Relaxed structures from a DFT study of these cases:
- (1-ethyl-1,4-cyclohexadiene)(ethylbenzene)ruthenium adsorbed on AlN(0001), with NH2 on three in four of the top Al atoms and NH3 on the rest
- the reaction Ru(PhEt)(Et-chd) → Ru(PhEt)* + Et-chd (Ru(PhEt)(Et-chd) = (1-ethyl-1,4-cyclohexadiene)(ethylbenzene)ruthenium) on AlN(0001), with NH2 on three in four of the top Al atoms and NH3 on the rest
- the reaction N-H* + Ru(PhEt)(Et-chd) → N-Ru(PhEt)(Et-chd·H)* (Ru(PhEt)(Et-chd) = (1-ethyl-1,4-cyclohexadiene)(ethylbenzene)ruthenium) on AlN(0001), with NH2 on three in four of the top Al atoms and NH3 on the rest
- the reaction N-H* + Ru(PhEt)(Et-chd) → N-Ru(Et-chd)(PhEt·H)* (Ru(PhEt)(Et-chd) = (1-ethyl-1,4-cyclohexadiene)(ethylbenzene)ruthenium) on AlN(0001), with NH2 on three in four of the top Al atoms and NH3 on the rest

They can include metastable forms and reference structures, such as a clean host or a free molecule. Learned potentials proposed many of the starting structures, and made any amorphous part.

A slab (Al48H36N60), relaxed in r2SCAN+rVV10 with the first 57 atoms held:
144
Lattice="10.7517 0 0 -5.3759 9.3113 0 0 0 35" pbc="T T F"
H 1.787 0.009 6
H -0.886 1.552 6
H 1.786 3.095 6
H 7.163 3.113 6
H 4.49 4.656 6
H 1.787 6.216 6
H 7.163 6.199 6
H -0.885 7.759 6
H 1.787 9.303 6
N 7.169 0.002 7.022
N 4.48 1.552 7.023
N 9.854 1.552 7.022
N 1.793 3.106 7.022
N 7.169 3.103 7.022
N -0.896 4.656 7.023
N 4.478 4.656 7.022
N -3.583 6.209 7.023
N 1.793 6.206 7.022
N -0.897 7.76 7.023
N 4.48 7.759 7.023
N -3.583 9.31 7.023
Al 3.621 0.063 7.587
Al 0.896 1.552 7.617
Al 6.199 1.552 7.587
Al 3.62 3.041 7.587
Al -1.755 3.167 7.587
Al 0.823 4.656 7.587
Al 6.272 4.656 7.617
Al -1.755 6.144 7.587
Al 3.62 6.271 7.587
Al 0.896 7.76 7.617
Al 6.199 7.759 7.587
Al 3.621 9.248 7.587
N 3.584 0 9.482
N 8.96 0 9.482
N 0.896 1.552 9.482
N 6.272 1.552 9.482
N -1.792 3.104 9.482
N 3.584 3.104 9.482
N 0.896 4.656 9.482
N 6.272 4.656 9.482
N -1.792 6.207 9.482
N 3.584 6.207 9.482
N -4.48 7.759 9.482
N 0.896 7.759 9.482
Al 1.792 0 10.07
Al 7.168 0 10.07
Al -0.896 1.552 10.07
Al 4.48 1.552 10.07
Al 1.792 3.104 10.07
Al 7.168 3.104 10.07
Al -0.896 4.656 10.07
Al 4.48 4.656 10.07
Al -3.584 6.207 10.07
Al 1.792 6.207 10.07
Al -0.896 7.759 10.07
Al 4.48 7.759 10.07
N 7.165 3.106 11.949
N 4.483 4.657 11.949
N 1.789 6.211 11.949
N 7.167 6.204 11.949
N -0.891 7.761 11.949
N 1.791 9.307 11.949
N 1.792 0.006 11.952
N -0.891 1.549 11.951
N 4.478 1.552 11.958
N 1.787 3.101 11.952
N -0.896 4.654 11.958
N 4.482 7.761 11.958
Al 8.956 0.004 12.566
Al 6.276 1.549 12.561
Al 0.896 1.552 12.585
Al 3.579 3.111 12.56
Al 8.957 3.096 12.56
Al 0.901 4.657 12.566
Al 6.272 4.656 12.576
Al -1.792 6.212 12.561
Al 3.58 6.205 12.561
Al -4.471 7.76 12.561
Al 0.896 7.759 12.582
Al -1.793 9.306 12.565
N 6.275 1.544 14.44
N 3.576 3.114 14.44
N 8.955 3.092 14.44
N -1.787 6.213 14.44
N 3.576 6.209 14.441
N -4.467 7.762 14.441
N 0.896 1.552 14.468
N 0.897 4.659 14.452
N 6.272 4.655 14.453
N 0.896 7.759 14.459
N -1.789 9.309 14.451
N 3.581 9.31 14.452
Al 4.481 1.562 14.972
Al -0.904 4.652 14.974
Al 4.488 7.754 14.973
Al 1.799 0.005 15.081
Al 9.856 1.544 15.081
Al 1.785 3.107 15.081
Al 7.162 3.105 15.071
Al 4.484 4.66 15.071
Al 1.785 6.21 15.085
Al 7.17 6.202 15.072
Al -0.891 7.764 15.084
Al 1.793 9.303 15.084
N 7.172 0.027 16.932
N 1.882 0.085 16.941
N 9.885 1.437 16.942
N 4.443 1.654 16.912
N 1.681 3.136 16.942
N 7.21 3.125 16.932
N -0.966 4.57 16.914
N 4.48 4.607 16.932
N 1.811 6.187 16.932
N 7.124 6.23 16.932
N -0.924 7.736 16.932
N 4.592 7.74 16.914
H 3.589 1.167 17.23
H 4.415 2.659 17.181
H -1.821 4.04 17.181
H -0.116 4.078 17.234
H 5.48 7.265 17.18
H 4.592 8.722 17.234
H 1.01 0.415 17.342
H 5.277 1.221 17.308
H -0.128 2.013 17.334
H 1.815 2.207 17.33
H 7.204 2.163 17.269
H 6.38 3.535 17.347
H 3.649 5.091 17.27
H 5.249 5.124 17.345
H 7.19 5.307 17.347
H -1.012 5.508 17.312
H -2.794 6.711 17.271
H 3.804 7.231 17.312
H 9.045 1.785 17.39
H 2.401 3.691 17.389
H 1.788 7.059 17.439
H -0.13 7.331 17.406
H -3.339 8.503 17.392
H 1.068 8.857 17.436
H 7.997 0.102 17.506
H 1.469 5.439 17.514
H -1.353 8.434 17.519

A slab (Al48C8H46N60Ru), relaxed in r2SCAN+rVV10 with the first 57 atoms held:
163
Lattice="10.7517 0 0 -5.3759 9.3113 0 0 0 35" pbc="T T F"
H 1.787 0.009 6
H -0.886 1.552 6
H 1.786 3.095 6
H 7.163 3.113 6
H 4.49 4.656 6
H 1.787 6.216 6
H 7.163 6.199 6
H -0.885 7.759 6
H 1.787 9.303 6
N 7.169 0.002 7.022
N 4.48 1.552 7.023
N 9.854 1.552 7.022
N 1.793 3.106 7.022
N 7.169 3.103 7.022
N -0.896 4.656 7.023
N 4.478 4.656 7.022
N -3.583 6.209 7.023
N 1.793 6.206 7.022
N -0.897 7.76 7.023
N 4.48 7.759 7.023
N -3.583 9.31 7.023
Al 3.621 0.063 7.587
Al 0.896 1.552 7.617
Al 6.199 1.552 7.587
Al 3.62 3.041 7.587
Al -1.755 3.167 7.587
Al 0.823 4.656 7.587
Al 6.272 4.656 7.617
Al -1.755 6.144 7.587
Al 3.62 6.271 7.587
Al 0.896 7.76 7.617
Al 6.199 7.759 7.587
Al 3.621 9.248 7.587
N 3.584 0 9.482
N 8.96 0 9.482
N 0.896 1.552 9.482
N 6.272 1.552 9.482
N -1.792 3.104 9.482
N 3.584 3.104 9.482
N 0.896 4.656 9.482
N 6.272 4.656 9.482
N -1.792 6.207 9.482
N 3.584 6.207 9.482
N -4.48 7.759 9.482
N 0.896 7.759 9.482
Al 1.792 0 10.07
Al 7.168 0 10.07
Al -0.896 1.552 10.07
Al 4.48 1.552 10.07
Al 1.792 3.104 10.07
Al 7.168 3.104 10.07
Al -0.896 4.656 10.07
Al 4.48 4.656 10.07
Al -3.584 6.207 10.07
Al 1.792 6.207 10.07
Al -0.896 7.759 10.07
Al 4.48 7.759 10.07
N 1.795 0.003 11.946
N -0.893 1.55 11.949
N 7.165 3.111 11.947
N 7.163 6.203 11.95
N -0.889 7.753 11.949
N 1.788 9.305 11.949
N 4.479 1.554 11.958
N 1.787 3.103 11.952
N -0.893 4.66 11.955
N 4.48 4.654 11.955
N 1.793 6.211 11.956
N 4.48 7.758 11.959
Al 8.953 0.001 12.557
Al 0.899 1.548 12.567
Al 6.28 1.553 12.554
Al -1.794 3.107 12.552
Al 3.576 3.107 12.569
Al 0.899 4.661 12.574
Al 6.268 4.657 12.583
Al -1.798 6.21 12.568
Al 3.583 6.202 12.574
Al -4.472 7.762 12.561
Al 0.896 7.757 12.589
Al -1.787 9.3 12.557
N 8.953 0.004 14.442
N 0.894 1.542 14.443
N 6.284 1.556 14.43
N -1.791 3.108 14.426
N -1.811 6.205 14.449
N -4.472 7.774 14.439
N -1.775 9.294 14.432
N 3.563 3.097 14.46
N 0.898 4.663 14.465
N 6.262 4.654 14.462
N 3.594 6.207 14.464
N 0.9 7.758 14.469
Al 4.487 1.543 14.962
Al -0.892 1.56 15.017
Al -0.9 4.658 15.004
Al 4.488 7.775 14.974
Al 1.815 0.01 15.074
Al 7.159 0.007 15.082
Al 1.764 3.089 15.075
Al 7.17 3.106 15.063
Al 4.474 4.641 15.096
Al 1.804 6.219 15.106
Al 7.146 6.211 15.077
Al -0.893 7.74 15.086
N 1.94 0.103 16.89
N 4.556 1.517 16.891
N 9.742 1.626 16.886
N 7.182 3.252 16.913
N 4.49 4.496 16.942
N -1.02 4.664 16.92
N 1.924 6.33 16.949
N 6.922 6.286 16.918
N -0.857 7.564 16.924
N 4.548 7.767 16.925
N 1.612 9.299 16.932
N 1.668 3.133 16.956
H 9.069 2.357 17.103
H -1.995 4.396 17.141
H 5.242 7.019 17.135
H 9.279 0.794 17.233
H 5.372 0.927 17.156
H 3.678 1.104 17.23
H 4.681 2.475 17.236
H 6.312 3.693 17.204
H 1.669 4.112 17.239
H -0.847 5.626 17.236
H 3.626 7.525 17.301
H 1.733 8.353 17.289
H 2.486 2.719 17.385
H -3.621 7.171 17.363
H -1.706 7.331 17.418
H 4.929 8.595 17.38
H -2.779 8.867 17.426
H 7.271 2.449 17.518
H -0.456 3.976 17.542
H 3.673 4.264 17.482
H 5.055 5.143 17.477
H 7.225 5.531 17.517
H 2.604 5.786 17.458
H 1.074 6.416 17.493
H -0.31 8.202 17.485
H 1.319 0.57 17.56
H 7.485 0.603 17.558
Ru 0.312 2.276 18.487
H 3.787 2.564 19.452
H 2.924 4.09 19.63
H 9.217 0.497 19.879
C -0.596 1.036 20.008
C 1.756 2.371 20.115
C 3.073 3.104 20.088
C -0.678 2.437 20.31
C 0.587 0.276 20.388
C 1.763 0.947 20.445
C 0.564 3.136 20.369
H -1.629 2.939 20.454
H 0.613 4.205 20.554
H -4.856 8.525 20.607
H 2.694 0.451 20.712
H 4.646 3.805 21.428
C 3.687 3.284 21.477
H 3.854 2.318 21.957
H 3.017 3.858 22.119

A slab (Al48C8H46N60Ru), relaxed in r2SCAN+rVV10 with the first 57 atoms held:
163
Lattice="10.7517 0 0 -5.3759 9.3113 0 0 0 35" pbc="T T F"
H 1.787 0.009 6
H -0.886 1.552 6
H 1.786 3.095 6
H 7.163 3.113 6
H 4.49 4.656 6
H 1.787 6.216 6
H 7.163 6.199 6
H -0.885 7.759 6
H 1.787 9.303 6
N 7.169 0.002 7.022
N 4.48 1.552 7.023
N 9.854 1.552 7.022
N 1.793 3.106 7.022
N 7.169 3.103 7.022
N -0.896 4.656 7.023
N 4.478 4.656 7.022
N -3.583 6.209 7.023
N 1.793 6.206 7.022
N -0.897 7.76 7.023
N 4.48 7.759 7.023
N -3.583 9.31 7.023
Al 3.621 0.063 7.587
Al 0.896 1.552 7.617
Al 6.199 1.552 7.587
Al 3.62 3.041 7.587
Al -1.755 3.167 7.587
Al 0.823 4.656 7.587
Al 6.272 4.656 7.617
Al -1.755 6.144 7.587
Al 3.62 6.271 7.587
Al 0.896 7.76 7.617
Al 6.199 7.759 7.587
Al 3.621 9.248 7.587
N 3.584 0 9.482
N 8.96 0 9.482
N 0.896 1.552 9.482
N 6.272 1.552 9.482
N -1.792 3.104 9.482
N 3.584 3.104 9.482
N 0.896 4.656 9.482
N 6.272 4.656 9.482
N -1.792 6.207 9.482
N 3.584 6.207 9.482
N -4.48 7.759 9.482
N 0.896 7.759 9.482
Al 1.792 0 10.07
Al 7.168 0 10.07
Al -0.896 1.552 10.07
Al 4.48 1.552 10.07
Al 1.792 3.104 10.07
Al 7.168 3.104 10.07
Al -0.896 4.656 10.07
Al 4.48 4.656 10.07
Al -3.584 6.207 10.07
Al 1.792 6.207 10.07
Al -0.896 7.759 10.07
Al 4.48 7.759 10.07
N 7.17 3.105 11.948
N 4.481 4.653 11.949
N -3.587 6.211 11.947
N 1.788 9.305 11.95
N 1.794 0.008 11.954
N -0.889 1.548 11.953
N 4.475 1.551 11.957
N 1.786 3.102 11.955
N -0.894 4.655 11.957
N 1.791 6.211 11.953
N -0.891 7.757 11.953
N 4.48 7.761 11.958
Al 6.272 1.549 12.55
Al 8.954 0.004 12.565
Al 0.898 1.553 12.592
Al -1.786 3.097 12.556
Al 3.575 3.105 12.565
Al 0.901 4.659 12.573
Al 6.273 4.658 12.557
Al -1.795 6.209 12.561
Al 3.583 6.205 12.561
Al -4.475 7.769 12.563
Al 0.896 7.757 12.587
Al -1.791 9.303 12.57
N 8.945 0.001 14.449
N 6.267 1.555 14.427
N -1.785 3.091 14.439
N 6.277 4.657 14.425
N -1.804 6.199 14.442
N 3.594 6.204 14.443
N -4.475 7.779 14.447
N 0.898 1.554 14.474
N 3.572 3.104 14.451
N 0.895 4.667 14.462
N 0.897 7.755 14.467
N -1.779 9.299 14.458
Al 4.479 1.558 14.981
Al 7.164 3.109 15.012
Al -0.907 4.648 14.986
Al 4.484 7.762 14.98
Al 1.809 0.013 15.097
Al 7.152 0.006 15.075
Al 9.857 1.535 15.089
Al 1.778 3.113 15.104
Al 4.494 4.65 15.05
Al 1.808 6.214 15.093
Al 7.152 6.209 15.053
Al -0.891 7.735 15.086
N 1.949 0.136 16.938
N -0.794 1.383 16.935
N 4.526 1.51 16.923
N 7.232 3.038 16.877
N 1.621 3.138 16.947
N 4.52 4.537 16.897
N -0.891 4.673 16.933
N 1.94 6.321 16.939
N 7.026 6.266 16.89
N -0.847 7.53 16.927
N 4.435 7.802 16.921
N 1.595 9.284 16.925
H 8.186 2.825 17.145
H 5.274 0.828 17.168
H 3.61 1.157 17.235
H 6.719 2.238 17.223
H -0.126 4.054 17.241
H -0.658 5.659 17.162
H 3.501 7.464 17.207
H 4.562 8.792 17.198
H -0.097 1.996 17.348
H 3.769 3.981 17.29
H -3.773 7.198 17.284
H 1.721 8.336 17.271
H 1.905 2.304 17.447
H 4.743 2.383 17.413
H 4.514 5.392 17.446
H 2.526 5.673 17.444
H 5.145 7.222 17.369
H -1.713 7.326 17.407
H 1.116 0.315 17.483
H 7.519 0.562 17.533
H 1.862 3.946 17.5
H -1.749 4.462 17.47
H -3.063 5.738 17.51
H 1.088 6.46 17.468
H -0.297 8.162 17.493
H -2.815 8.832 17.454
H 9.173 1.349 17.567
Ru 6.388 4.503 18.301
H 6.046 1.958 19.544
H 8.545 2.237 19.683
C 5.9 3.028 19.728
C 5.523 5.607 19.945
H 5.359 6.685 19.954
H -1.498 3.783 20.145
C 7.118 3.765 20.081
C 6.891 5.168 20.194
C 8.429 3.094 20.364
C 4.62 3.431 20.351
H -3.055 5.858 20.435
C 4.427 4.758 20.456
H 3.935 2.7 20.773
H 3.567 5.188 20.962
C 8.532 2.596 21.806
H 7.722 1.899 22.029
H 9.481 2.088 21.989
H 8.45 3.431 22.504

A slab (Al48H36N60), relaxed in r2SCAN+rVV10 with the first 57 atoms held:
144
Lattice="10.7517 0 0 -5.3759 9.3113 0 0 0 35" pbc="T T F"
H 1.787 0.009 6
H -0.886 1.552 6
H 1.786 3.095 6
H 7.163 3.113 6
H 4.49 4.656 6
H 1.787 6.216 6
H 7.163 6.199 6
H -0.885 7.759 6
H 1.787 9.303 6
N 7.169 0.002 7.022
N 4.48 1.552 7.023
N 9.854 1.552 7.022
N 1.793 3.106 7.022
N 7.169 3.103 7.022
N -0.896 4.656 7.023
N 4.478 4.656 7.022
N -3.583 6.209 7.023
N 1.793 6.206 7.022
N -0.897 7.76 7.023
N 4.48 7.759 7.023
N -3.583 9.31 7.023
Al 3.621 0.063 7.587
Al 0.896 1.552 7.617
Al 6.199 1.552 7.587
Al 3.62 3.041 7.587
Al -1.755 3.167 7.587
Al 0.823 4.656 7.587
Al 6.272 4.656 7.617
Al -1.755 6.144 7.587
Al 3.62 6.271 7.587
Al 0.896 7.76 7.617
Al 6.199 7.759 7.587
Al 3.621 9.248 7.587
N 3.584 0 9.482
N 8.96 0 9.482
N 0.896 1.552 9.482
N 6.272 1.552 9.482
N -1.792 3.104 9.482
N 3.584 3.104 9.482
N 0.896 4.656 9.482
N 6.272 4.656 9.482
N -1.792 6.207 9.482
N 3.584 6.207 9.482
N -4.48 7.759 9.482
N 0.896 7.759 9.482
Al 1.792 0 10.07
Al 7.168 0 10.07
Al -0.896 1.552 10.07
Al 4.48 1.552 10.07
Al 1.792 3.104 10.07
Al 7.168 3.104 10.07
Al -0.896 4.656 10.07
Al 4.48 4.656 10.07
Al -3.584 6.207 10.07
Al 1.792 6.207 10.07
Al -0.896 7.759 10.07
Al 4.48 7.759 10.07
N 1.791 0.006 11.948
N -0.889 1.552 11.947
N 7.165 3.109 11.947
N 7.164 6.204 11.948
N -0.891 7.758 11.948
N 1.789 9.306 11.947
N 4.478 1.553 11.957
N 1.79 3.103 11.954
N -0.894 4.657 11.957
N 4.482 4.654 11.954
N 1.792 6.21 11.954
N 4.48 7.757 11.957
Al 8.957 0.005 12.555
Al 0.898 1.553 12.583
Al 6.277 1.552 12.555
Al 3.58 3.107 12.571
Al 8.957 3.099 12.556
Al 0.901 4.658 12.571
Al 6.27 4.657 12.583
Al -1.797 6.212 12.559
Al 3.583 6.202 12.571
Al -4.473 7.762 12.559
Al 0.896 7.757 12.583
Al -1.793 9.304 12.559
N 8.957 0.006 14.431
N 6.279 1.551 14.431
N 8.956 3.098 14.431
N -1.803 6.211 14.438
N -4.471 7.767 14.438
N -1.789 9.3 14.438
N 0.899 1.554 14.463
N 3.577 3.1 14.461
N 0.896 4.664 14.46
N 6.268 4.657 14.463
N 3.591 6.204 14.46
N 0.896 7.755 14.463
Al 4.488 1.542 14.976
Al -0.909 4.654 14.976
Al 4.485 7.771 14.976
Al 1.8 0.008 15.073
Al 7.169 0.002 15.069
Al 9.853 1.552 15.069
Al 1.781 3.106 15.091
Al 7.17 3.102 15.069
Al 4.483 4.645 15.092
Al 1.8 6.216 15.091
Al 7.158 6.21 15.073
Al -0.893 7.749 15.073
N 7.105 0 16.929
N 1.882 0.083 16.934
N 4.528 1.454 16.913
N 9.886 1.497 16.929
N 1.65 3.147 16.938
N 7.201 3.157 16.929
N 4.513 4.512 16.939
N -1.003 4.664 16.912
N 7.053 6.244 16.934
N 1.902 6.305 16.938
N -0.87 7.64 16.934
N 4.541 7.849 16.912
H 5.374 0.917 17.188
H 3.663 0.98 17.226
H -0.068 2.059 17.229
H 6.315 3.568 17.228
H -1.89 4.199 17.189
H -0.981 5.649 17.226
H 5.384 7.337 17.226
H 1.814 8.34 17.23
H 4.584 8.85 17.188
H 1.087 0.575 17.328
H 4.59 2.398 17.298
H -0.214 4.139 17.295
H 7.023 5.309 17.328
H 3.693 7.43 17.297
H -0.042 8.076 17.329
H 7.885 0.458 17.386
H 9.099 1.942 17.386
H 7.209 2.253 17.386
H 1.781 4.038 17.396
H 3.681 4.175 17.401
H 2.616 5.755 17.393
H -2.888 6.659 17.379
H -1.631 8.136 17.384
H -3.538 8.486 17.382
H 2.028 2.412 17.52
H 4.963 5.204 17.522
H 1.08 6.339 17.525

A slab (Al48C16H58N60Ru), relaxed in r2SCAN+rVV10 with the first 57 atoms held:
183
Lattice="10.7517 0 0 -5.3759 9.3113 0 0 0 35" pbc="T T F"
H 1.787 0.009 6
H -0.886 1.552 6
H 1.786 3.095 6
H 7.163 3.113 6
H 4.49 4.656 6
H 1.787 6.216 6
H 7.163 6.199 6
H -0.885 7.759 6
H 1.787 9.303 6
N 7.169 0.002 7.022
N 4.48 1.552 7.023
N 9.854 1.552 7.022
N 1.793 3.106 7.022
N 7.169 3.103 7.022
N -0.896 4.656 7.023
N 4.478 4.656 7.022
N -3.583 6.209 7.023
N 1.793 6.206 7.022
N -0.897 7.76 7.023
N 4.48 7.759 7.023
N -3.583 9.31 7.023
Al 3.621 0.063 7.587
Al 0.896 1.552 7.617
Al 6.199 1.552 7.587
Al 3.62 3.04 7.587
Al -1.755 3.167 7.587
Al 0.823 4.656 7.587
Al 6.272 4.656 7.617
Al -1.755 6.144 7.587
Al 3.62 6.271 7.587
Al 0.896 7.76 7.617
Al 6.199 7.759 7.587
Al 3.621 9.248 7.587
N 3.584 0 9.482
N 8.96 0 9.482
N 0.896 1.552 9.482
N 6.272 1.552 9.482
N -1.792 3.104 9.482
N 3.584 3.104 9.482
N 0.896 4.656 9.482
N 6.272 4.656 9.482
N -1.792 6.208 9.482
N 3.584 6.208 9.482
N -4.48 7.759 9.482
N 0.896 7.759 9.482
Al 1.792 0 10.07
Al 7.168 0 10.07
Al -0.896 1.552 10.07
Al 4.48 1.552 10.07
Al 1.792 3.104 10.07
Al 7.168 3.104 10.07
Al -0.896 4.656 10.07
Al 4.48 4.656 10.07
Al -3.584 6.208 10.07
Al 1.792 6.208 10.07
Al -0.896 7.759 10.07
Al 4.48 7.759 10.07
N 1.794 0.008 11.943
N 4.481 4.652 11.946
N 7.166 6.203 11.941
N 1.787 9.309 11.95
N -0.889 1.546 11.952
N 4.481 1.551 11.957
N 1.79 3.104 11.954
N 7.163 3.106 11.951
N -0.893 4.655 11.954
N 1.786 6.216 11.957
N -0.886 7.758 11.952
N 4.476 7.761 11.962
Al 8.958 3.098 12.549
Al -4.466 7.764 12.544
Al 8.945 0.008 12.564
Al 6.272 1.548 12.575
Al 0.903 1.552 12.582
Al 3.583 3.102 12.576
Al 0.901 4.658 12.568
Al 6.267 4.658 12.571
Al -1.795 6.211 12.552
Al 3.58 6.195 12.556
Al 0.898 7.77 12.597
Al -1.791 9.307 12.568
N 8.962 3.094 14.422
N 6.262 4.663 14.446
N -1.802 6.203 14.427
N 3.583 6.192 14.438
N -4.466 7.764 14.413
N -1.794 9.289 14.44
N 8.942 0.003 14.457
N 6.283 1.55 14.458
N 0.906 1.552 14.463
N 3.578 3.102 14.455
N 0.895 4.668 14.46
N 0.907 7.784 14.495
Al 4.49 7.751 14.912
Al 7.17 3.117 15.04
Al -0.909 4.65 14.969
Al 7.175 0.034 15.142
Al -0.888 1.55 15.058
Al 4.476 1.532 15.054
Al 1.79 3.107 15.088
Al 4.48 4.639 15.085
Al 1.799 6.221 15.071
Al 7.157 6.21 15.056
Al -0.899 7.746 15.07
Al -3.575 9.309 15.079
N 4.552 7.797 16.822
N 1.819 0.003 16.942
N 4.503 1.401 16.889
N -0.852 1.475 16.913
N 1.616 3.145 16.945
N 7.226 3.197 16.9
N -1.007 4.649 16.905
N 4.507 4.571 16.935
N 7.036 6.236 16.923
N 1.913 6.338 16.933
N -0.943 7.557 16.93
N 7.075 0.05 17.138
H 5.391 7.276 17.142
H 4.631 8.8 17.055
H 6.073 0.347 17.157
H 3.636 0.973 17.221
H -0.117 2.105 17.24
H 6.298 3.52 17.186
H -1.891 4.168 17.168
H -1.021 5.643 17.208
H 3.702 7.414 17.232
H 1.066 0.562 17.328
H 9.045 1.797 17.35
H 4.572 2.328 17.291
H 7.293 2.253 17.265
H -0.208 4.138 17.289
H 7.019 5.288 17.286
H 2.651 5.741 17.295
H -1.66 8.176 17.303
H 1.722 8.341 17.261
H 2.091 2.402 17.446
H 1.86 4.021 17.386
H 3.776 4.098 17.443
H -2.889 6.642 17.352
H -0.102 7.884 17.385
H -3.673 8.404 17.37
H 4.968 5.245 17.529
H 1.079 6.182 17.485
H 9.63 0.167 18.602
H 6.07 1.831 18.693
H 2.512 7.596 18.908
H -1.033 9.056 19.052
Ru 7.44 0.746 19.33
H 4.614 2.281 19.382
C 4.022 9.044 19.574
H 6.572 3.919 19.721
C 5.6 1.993 19.76
C 3.027 8.047 19.752
C -0.772 8.971 20.107
H -0.372 7.962 20.264
H 0.413 0.641 20.42
C 5.662 0.67 20.436
C 6.427 3.094 20.421
H 8.672 2.891 20.613
C 4.987 9.244 20.595
C 7.724 2.369 20.705
H -2.797 8.436 20.678
H 2.927 0.849 20.81
C 2.982 7.342 20.984
C -2.031 9.16 20.957
H 2.226 6.575 21.108
H 5.949 3.491 21.327
C 7.621 1.193 21.461
C 4.948 8.507 21.746
C 6.246 0.704 21.824
H 8.49 0.772 21.942
C 3.913 7.555 21.973
H -1.816 9.039 22.022
H 0.918 9.004 22.235
H 5.695 1.334 22.544
H 5.718 8.633 22.501
H 2.967 4.951 22.652
C 3.918 6.8 23.276
C 2.864 5.716 23.424
H 1.854 6.126 23.353
H 4.915 6.366 23.413
H 3.812 7.527 24.091
H 2.955 5.226 24.394

A slab (Al48H36N60), relaxed in r2SCAN+rVV10 with the first 57 atoms held:
144
Lattice="10.7517 0 0 -5.3759 9.3113 0 0 0 35" pbc="T T F"
H 1.787 0.009 6
H -0.886 1.552 6
H 1.786 3.095 6
H 7.163 3.113 6
H 4.49 4.656 6
H 1.787 6.216 6
H 7.163 6.199 6
H -0.885 7.759 6
H 1.787 9.303 6
N 7.169 0.002 7.022
N 4.48 1.552 7.023
N 9.854 1.552 7.022
N 1.793 3.106 7.022
N 7.169 3.103 7.022
N -0.896 4.656 7.023
N 4.478 4.656 7.022
N -3.583 6.209 7.023
N 1.793 6.206 7.022
N -0.897 7.76 7.023
N 4.48 7.759 7.023
N -3.583 9.31 7.023
Al 3.621 0.063 7.587
Al 0.896 1.552 7.617
Al 6.199 1.552 7.587
Al 3.62 3.04 7.587
Al -1.755 3.167 7.587
Al 0.823 4.656 7.587
Al 6.272 4.656 7.617
Al -1.755 6.144 7.587
Al 3.62 6.271 7.587
Al 0.896 7.76 7.617
Al 6.199 7.759 7.587
Al 3.621 9.248 7.587
N 3.584 0 9.482
N 8.96 0 9.482
N 0.896 1.552 9.482
N 6.272 1.552 9.482
N -1.792 3.104 9.482
N 3.584 3.104 9.482
N 0.896 4.656 9.482
N 6.272 4.656 9.482
N -1.792 6.208 9.482
N 3.584 6.208 9.482
N -4.48 7.759 9.482
N 0.896 7.759 9.482
Al 1.792 0 10.07
Al 7.168 0 10.07
Al -0.896 1.552 10.07
Al 4.48 1.552 10.07
Al 1.792 3.104 10.07
Al 7.168 3.104 10.07
Al -0.896 4.656 10.07
Al 4.48 4.656 10.07
Al -3.584 6.208 10.07
Al 1.792 6.208 10.07
Al -0.896 7.759 10.07
Al 4.48 7.759 10.07
N 1.791 0.007 11.945
N 7.162 6.203 11.945
N -0.889 7.757 11.946
N -0.893 1.549 11.952
N 4.48 1.554 11.958
N 1.787 3.103 11.951
N 7.169 3.108 11.951
N -0.894 4.654 11.957
N 4.483 4.652 11.951
N 1.794 6.213 11.951
N 4.478 7.759 11.958
N 1.788 9.31 11.952
Al 8.954 0.003 12.567
Al 0.895 1.553 12.582
Al 6.278 1.556 12.567
Al 3.575 3.107 12.566
Al 8.96 3.097 12.567
Al 0.903 4.661 12.566
Al 6.271 4.654 12.581
Al -1.798 6.211 12.553
Al 3.585 6.199 12.567
Al -4.474 7.762 12.553
Al 0.898 7.76 12.583
Al -1.792 9.304 12.553
N -1.804 6.212 14.427
N -4.47 7.767 14.428
N -1.789 9.298 14.427
N 0.897 1.554 14.46
N 6.274 1.564 14.451
N -1.783 3.095 14.45
N 3.564 3.099 14.451
N 0.901 4.675 14.451
N 6.27 4.654 14.46
N 3.597 6.193 14.452
N 0.898 7.759 14.462
N 3.572 9.308 14.452
Al 4.473 1.544 14.969
Al -0.9 4.664 14.969
Al 4.49 7.758 14.97
Al 1.802 0.004 15.063
Al 7.155 0.006 15.09
Al 9.859 1.538 15.088
Al 1.768 3.111 15.085
Al 7.178 3.114 15.088
Al 4.486 4.631 15.084
Al 1.81 6.224 15.084
Al 7.16 6.212 15.063
Al -0.897 7.749 15.063
N 7.007 0.044 16.934
N 1.876 0.098 16.924
N 9.888 1.379 16.931
N 4.424 1.466 16.9
N 1.578 3.159 16.927
N 7.307 3.213 16.931
N 4.537 4.439 16.926
N -0.939 4.746 16.9
N 7.039 6.224 16.924
N 1.949 6.358 16.928
N -0.854 7.634 16.924
N 4.586 7.744 16.902
H 1.023 0.56 17.238
H 5.214 0.885 17.208
H 3.522 1.024 17.176
H -1.835 4.349 17.212
H 7.068 5.255 17.237
H -0.874 5.75 17.175
H 5.42 7.179 17.172
H -0.029 8.139 17.244
H 4.701 8.716 17.215
H 4.518 2.418 17.265
H -0.159 4.191 17.265
H 3.716 7.353 17.273
H 9.057 1.077 17.417
H 7.974 2.617 17.398
H 1.799 4.019 17.408
H 3.684 4.192 17.406
H 2.597 5.741 17.396
H -2.93 6.656 17.401
H -1.62 8.097 17.398
H -3.52 8.515 17.4
H 1.96 8.547 17.447
H 7.19 0.89 17.452
H -0.366 2.073 17.474
H 1.877 2.377 17.495
H 6.456 3.283 17.473
H 5.065 5.083 17.5
H 1.124 6.466 17.503
